Relaxed structures from a DFT study of the CsCl-type IrAl(110) / 7.9 N atoms per nm² / CsCl-type IrAl(110) junction

They can include metastable forms and reference structures, such as a clean host or a free molecule. Learned potentials proposed many of the starting structures, and made any amorphous part.

One of the parted halves (Al25Ir25N2), relaxed in r2SCAN with the first 20 atoms held:
52
Lattice="7.3328 0 0 2.4443 8.6418 0 0 0 33" pbc="T T F"
Ir 4.153 0.733 23.876
Al 6.598 1.598 23.876
Ir 1.709 2.462 23.876
Al 4.153 3.326 23.876
Ir 6.598 4.19 23.876
Al 1.709 5.054 23.876
Ir 4.153 5.919 23.876
Al 6.598 6.783 23.876
Ir 9.042 7.647 23.876
Al 4.153 8.511 23.876
Ir 0.487 0.733 25.993
Al 2.931 1.598 25.993
Ir 5.376 2.462 25.993
Al 7.82 3.326 25.993
Ir 2.931 4.19 25.993
Al 5.376 5.054 25.993
Ir 7.82 5.919 25.993
Al 2.931 6.783 25.993
Ir 5.376 7.647 25.993
Al 7.82 8.511 25.993
N 6.094 6.122 16.525
N 1.697 2.479 16.661
Al 3.166 1.499 17.191
Al 7.592 3.488 17.198
Al 5.08 4.801 17.25
Al 2.933 6.82 17.474
Al 7.981 8.607 17.483
Ir 7.801 6.061 17.561
Ir 5.484 7.678 17.562
Ir 0.604 0.81 17.675
Ir 5.408 2.432 17.67
Ir 2.79 4.143 17.654
Al 4.138 3.322 19.622
Al 1.684 5.066 19.634
Ir 4.164 5.913 19.62
Al 4.177 8.51 19.641
Ir 4.138 0.729 19.699
Al 6.619 1.605 19.66
Ir 6.597 4.217 19.657
Al 6.611 6.797 19.657
Ir 9.075 7.645 19.673
Ir 1.709 2.47 19.754
Ir 0.48 0.722 21.783
Al 2.928 1.603 21.774
Ir 5.376 2.468 21.767
Al 7.818 3.334 21.76
Ir 2.944 4.207 21.771
Al 5.381 5.057 21.75
Ir 7.829 5.93 21.767
Al 2.945 6.779 21.759
Ir 5.372 7.635 21.768
Al 7.821 8.519 21.765

One of the parted halves (Al30Ir30N2), relaxed in r2SCAN with the first 20 atoms held:
62
Lattice="7.3328 0 0 2.4443 8.6418 0 0 0 33" pbc="T T F"
Ir 3.666 0 6.5
Al 6.111 0.864 6.5
Ir 1.222 1.728 6.5
Al 3.666 2.593 6.5
Ir 6.111 3.457 6.5
Al 1.222 4.321 6.5
Ir 3.666 5.185 6.5
Al 6.111 6.049 6.5
Ir 8.555 6.913 6.5
Al 3.666 7.778 6.5
Ir 0 0 8.617
Al 2.444 0.864 8.617
Ir 4.889 1.728 8.617
Al 7.333 2.593 8.617
Ir 2.444 3.457 8.617
Al 4.889 4.321 8.617
Ir 7.333 5.185 8.617
Al 2.444 6.049 8.617
Ir 4.889 6.913 8.617
Al 7.333 7.778 8.617
Ir 3.669 0.003 10.734
Al 6.11 0.865 10.714
Ir 1.225 1.732 10.734
Al 3.668 2.592 10.715
Ir 6.11 3.457 10.729
Al 8.553 4.321 10.715
Ir 3.664 5.182 10.734
Al 6.111 6.048 10.714
Ir 8.552 6.91 10.734
Al 3.666 7.778 10.715
Ir 7.334 0.007 12.816
Ir 4.898 1.746 12.829
Ir 2.444 3.457 12.838
Ir 7.322 5.167 12.829
Ir 4.887 6.905 12.817
Al 2.445 0.862 12.855
Al 7.332 2.59 12.865
Al 4.888 4.323 12.866
Al 2.443 6.051 12.855
Al 7.332 7.778 12.857
Ir 3.666 0 14.868
Ir 1.203 1.703 14.933
Ir 3.683 5.209 14.934
Ir 8.554 6.913 14.867
Al 6.088 0.862 14.992
Al 3.65 2.597 14.969
Ir 6.11 3.456 14.958
Al 1.237 4.316 14.968
Al 6.132 6.05 14.992
Al 3.666 7.777 14.959
Ir 4.925 6.99 16.939
Ir 9.738 8.557 16.94
Ir 4.788 1.703 16.956
Ir 2.442 3.455 16.954
Ir 7.431 5.207 16.955
Al 7.252 2.58 17.143
Al 4.967 4.329 17.144
Al 2.126 1.044 17.401
Al 2.761 5.862 17.415
Al 7.329 7.774 17.402
N 3.52 0.107 18.048
N 8.705 6.817 18.048

One of the parted halves (Al20Ir20N3), relaxed in r2SCAN with the first 20 atoms held:
43
Lattice="7.3328 0 0 2.4443 8.6418 0 0 0 33" pbc="T T F"
Ir 4.153 0.733 23.876
Al 6.598 1.598 23.876
Ir 1.709 2.462 23.876
Al 4.153 3.326 23.876
Ir 6.598 4.19 23.876
Al 1.709 5.054 23.876
Ir 4.153 5.919 23.876
Al 6.598 6.783 23.876
Ir 9.042 7.647 23.876
Al 4.153 8.511 23.876
Ir 0.487 0.733 25.993
Al 2.931 1.598 25.993
Ir 5.376 2.462 25.993
Al 7.82 3.326 25.993
Ir 2.931 4.19 25.993
Al 5.376 5.054 25.993
Ir 7.82 5.919 25.993
Al 2.931 6.783 25.993
Ir 5.376 7.647 25.993
Al 7.82 8.511 25.993
N 3.006 5.001 18.433
N 0.56 0.572 18.713
N 5.244 2.623 18.702
Al 3.637 3.36 18.967
Al 6.536 1.571 19.361
Al 4.422 8.351 19.445
Al 1.461 4.975 19.489
Al 6.621 6.791 19.627
Ir 4.127 5.942 19.741
Ir 4.159 0.795 19.78
Ir 1.596 2.288 19.802
Ir 6.45 4.127 19.763
Ir 9.097 7.689 19.791
Al 7.798 3.327 21.75
Al 2.938 1.616 21.773
Ir 5.377 2.455 21.845
Ir 2.92 4.189 21.75
Al 5.365 5.06 21.771
Ir 7.819 5.904 21.751
Al 2.941 6.781 21.77
Ir 5.39 7.656 21.795
Al 7.829 8.515 21.76
Ir 0.486 0.71 21.858

One of the parted halves (Al25Ir25N2), relaxed in r2SCAN with the first 20 atoms held:
52
Lattice="7.3328 0 0 2.4443 8.6418 0 0 0 33" pbc="T T F"
Ir 3.666 0 6.5
Al 6.111 0.864 6.5
Ir 1.222 1.728 6.5
Al 3.666 2.593 6.5
Ir 6.111 3.457 6.5
Al 1.222 4.321 6.5
Ir 3.666 5.185 6.5
Al 6.111 6.049 6.5
Ir 8.555 6.913 6.5
Al 3.666 7.778 6.5
Ir 0 0 8.617
Al 2.444 0.864 8.617
Ir 4.889 1.728 8.617
Al 7.333 2.593 8.617
Ir 2.444 3.457 8.617
Al 4.889 4.321 8.617
Ir 7.333 5.185 8.617
Al 2.444 6.049 8.617
Ir 4.889 6.913 8.617
Al 7.333 7.778 8.617
Al 6.106 0.868 10.719
Ir 1.222 1.733 10.725
Al 3.664 2.6 10.733
Ir 6.122 3.472 10.722
Al 1.227 4.322 10.743
Ir 3.674 5.195 10.726
Al 6.123 6.044 10.734
Ir 8.55 6.9 10.724
Al 3.667 7.784 10.728
Ir 6.103 8.629 10.709
Ir 4.886 1.733 12.738
Al 2.463 0.868 12.832
Ir 2.441 3.481 12.836
Al 2.455 6.061 12.836
Ir 4.92 6.91 12.82
Ir 9.759 8.634 12.794
Al 7.315 2.585 12.87
Al 4.861 4.329 12.859
Ir 7.341 5.177 12.873
Al 7.354 7.773 12.852
Ir 3.78 0.073 14.817
Ir 1.251 1.695 14.823
Ir 5.967 3.405 14.838
Ir 3.647 5.325 14.931
Ir 8.66 6.941 14.933
Al 6.11 6.083 15.018
Al 3.826 7.87 15.011
Al 8.258 4.064 15.241
Al 6.344 0.76 15.305
Al 3.434 2.751 15.298
N 4.874 1.741 15.828
N 1.939 5.384 15.968

One of the parted halves (Al25Ir25N3), relaxed in r2SCAN with the first 20 atoms held:
53
Lattice="7.3328 0 0 2.4443 8.6418 0 0 0 33" pbc="T T F"
Ir 4.153 0.733 23.876
Al 6.598 1.598 23.876
Ir 1.709 2.462 23.876
Al 4.153 3.326 23.876
Ir 6.598 4.19 23.876
Al 1.709 5.054 23.876
Ir 4.153 5.919 23.876
Al 6.598 6.783 23.876
Ir 9.042 7.647 23.876
Al 4.153 8.511 23.876
Ir 0.487 0.733 25.993
Al 2.931 1.598 25.993
Ir 5.376 2.462 25.993
Al 7.82 3.326 25.993
Ir 2.931 4.19 25.993
Al 5.376 5.054 25.993
Ir 7.82 5.919 25.993
Al 2.931 6.783 25.993
Ir 5.376 7.647 25.993
Al 7.82 8.511 25.993
N 9.109 8.448 16.311
N 6.673 4.022 16.577
N 4.015 6.077 16.559
Al 2.413 6.811 16.847
Al 5.309 5.02 17.197
Al 8.085 3.162 17.319
Al 7.563 8.432 17.36
Al 2.948 1.6 17.509
Ir 0.451 0.752 17.627
Ir 5.224 7.573 17.646
Ir 5.428 2.503 17.678
Ir 2.935 4.246 17.67
Ir 7.7 5.737 17.691
Ir 4.15 0.716 19.634
Al 6.605 1.595 19.645
Al 4.159 3.326 19.639
Al 6.569 6.781 19.622
Ir 9.027 7.638 19.634
Al 4.141 8.512 19.641
Ir 1.718 2.467 19.686
Al 1.715 5.066 19.653
Ir 4.153 5.906 19.74
Ir 6.595 4.161 19.76
Al 7.824 8.504 21.742
Ir 0.485 0.73 21.765
Al 2.936 1.592 21.758
Ir 5.362 2.436 21.779
Al 7.818 3.324 21.777
Ir 2.923 4.179 21.787
Al 5.367 5.053 21.766
Ir 7.821 5.928 21.773
Al 2.929 6.783 21.753
Ir 5.386 7.661 21.775

One of the parted halves (Al25Ir25N3), relaxed in r2SCAN with the first 20 atoms held:
53
Lattice="7.3328 0 0 2.4443 8.6418 0 0 0 33" pbc="T T F"
Ir 3.666 0 6.5
Al 6.111 0.864 6.5
Ir 1.222 1.728 6.5
Al 3.666 2.593 6.5
Ir 6.111 3.457 6.5
Al 1.222 4.321 6.5
Ir 3.666 5.185 6.5
Al 6.111 6.049 6.5
Ir 8.555 6.913 6.5
Al 3.666 7.778 6.5
Ir 0 0 8.617
Al 2.444 0.864 8.617
Ir 4.889 1.728 8.617
Al 7.333 2.593 8.617
Ir 2.444 3.457 8.617
Al 4.889 4.321 8.617
Ir 7.333 5.185 8.617
Al 2.444 6.049 8.617
Ir 4.889 6.913 8.617
Al 7.333 7.778 8.617
Ir 3.668 0.01 10.72
Al 6.109 0.866 10.74
Ir 1.233 1.743 10.717
Ir 6.109 3.454 10.728
Al 1.227 4.316 10.735
Ir 3.653 5.16 10.713
Al 6.109 6.048 10.715
Ir 8.547 6.903 10.706
Al 3.658 7.777 10.727
Al 3.671 2.586 10.751
Ir 4.886 6.886 12.732
Al 4.896 4.32 12.847
Ir 7.342 5.191 12.807
Al 7.339 7.79 12.841
Ir 2.445 8.631 12.753
Al 2.416 0.864 12.871
Ir 4.874 1.721 12.858
Al 7.321 2.595 12.852
Ir 2.441 3.44 12.859
Al 2.451 6.051 12.853
Ir 1.071 1.656 14.848
Ir 3.719 5.228 14.815
Ir 8.559 6.969 14.823
Ir 5.991 8.46 14.802
Ir 6.075 3.475 14.866
Al 1.239 4.324 14.983
Al 3.411 2.514 15.13
Al 6.376 5.886 15.176
Al 3.599 7.745 15.297
Al 5.591 0.889 15.656
N 7.2 0.167 15.939
N 4.961 6.743 15.917
N 4.956 2.529 16.182

One of the parted halves (Al25Ir25N2), relaxed in r2SCAN with the first 20 atoms held:
52
Lattice="7.3328 0 0 2.4443 8.6418 0 0 0 33" pbc="T T F"
Ir 4.153 0.733 23.876
Al 6.598 1.598 23.876
Ir 1.709 2.462 23.876
Al 4.153 3.326 23.876
Ir 6.598 4.19 23.876
Al 1.709 5.054 23.876
Ir 4.153 5.919 23.876
Al 6.598 6.783 23.876
Ir 9.042 7.647 23.876
Al 4.153 8.511 23.876
Ir 0.487 0.733 25.993
Al 2.931 1.598 25.993
Ir 5.376 2.462 25.993
Al 7.82 3.326 25.993
Ir 2.931 4.19 25.993
Al 5.376 5.054 25.993
Ir 7.82 5.919 25.993
Al 2.931 6.783 25.993
Ir 5.376 7.647 25.993
Al 7.82 8.511 25.993
N 3.645 7.844 16.525
N 6.581 4.201 16.662
Al 8.05 3.22 17.186
Al 5.141 5.211 17.191
Al 2.631 6.523 17.25
Al 3.088 1.688 17.482
Al 7.817 8.543 17.475
Ir 0.59 0.759 17.56
Ir 5.354 7.784 17.562
Ir 5.487 2.534 17.675
Ir 2.958 4.154 17.67
Ir 7.673 5.863 17.655
Al 6.617 1.592 19.64
Al 1.691 5.046 19.622
Al 6.569 6.79 19.634
Ir 9.049 7.637 19.619
Ir 4.183 0.728 19.672
Ir 1.69 2.452 19.699
Al 4.171 3.329 19.66
Ir 4.149 5.941 19.656
Al 4.163 8.521 19.657
Ir 6.593 4.194 19.754
Al 2.935 6.783 21.75
Ir 0.481 0.719 21.768
Al 2.931 1.603 21.765
Ir 5.367 2.448 21.783
Al 7.815 3.329 21.774
Ir 2.93 4.195 21.767
Al 5.372 5.061 21.76
Ir 7.831 5.933 21.771
Ir 5.383 7.656 21.767
Al 7.832 8.505 21.759
